Relaxed structures: P-3m1 La2O3(0001) on Fd-3m Ge(111)

1 cell of La2O3(0001) on 1 of Ge(111), with [1-210] along [10-1]; the film is strained by +1.9% and +1.9% in the plane and −2.5% along its normal. The learned potential PET-MAD placed the film on the substrate, for up to three pairs of terminations. DFT then relaxed up to 6 Å on each side of the interface, with the rest of the substrate held and the rest of the film rigid, and the same atoms of each slab alone.

The interface (14 Ge, 1 H, 6 La and 9 O atoms), relaxed in r2SCAN+rVV10:
30
Lattice="4.0008 0 0 -2.0004 3.4648 0 0 0 53.76" pbc="T T F"
H 2.011 1.156 6.898
Ge 2.009 1.157 8.439
Ge 0.008 2.312 9.219
Ge 0.007 2.311 11.664
Ge 0.007 0.001 12.486
Ge 0 0 14.935
Ge 2 1.155 15.751
Ge 2 1.155 18.201
Ge 0 2.31 19.018
Ge 0 2.31 21.468
Ge 0 0 22.285
Ge 0.007 0.002 24.742
Ge 2.001 1.161 25.538
Ge 1.996 1.156 27.99
Ge -0.01 2.315 28.604
O 0.001 2.322 30.504
La 2.006 1.163 31.271
O 0.001 0.011 32.607
La -0.008 2.326 34.182
O 1.996 1.169 34.787
O -0.007 2.325 36.584
La 1.993 1.171 37.21
O -0.007 0.015 38.658
La -0.007 2.325 40.107
O 1.993 1.17 40.733
O -0.007 2.328 42.495
La 1.995 1.167 43.139
O -0.011 0.022 44.581
La 0 2.319 46.08
O 1.998 1.167 46.659

The strained slab of P-3m1 La2O3(0001) alone (6 La and 9 O atoms), relaxed in r2SCAN+rVV10:
15
Lattice="4.0008 0 0 -2.0004 3.4648 0 0 0 30.24" pbc="T T F"
O -0.018 2.343 7.176
La 1.982 1.188 7.736
O -0.018 0.034 9.199
La -0.019 2.344 10.635
O 1.981 1.189 11.261
O -0.019 2.344 13.047
La 1.981 1.19 13.673
O -0.019 0.034 15.121
La -0.02 2.344 16.57
O 1.981 1.189 17.196
O -0.019 2.347 18.959
La 1.982 1.186 19.602
O -0.024 0.041 21.044
La -0.013 2.337 22.543
O 1.985 1.186 23.122
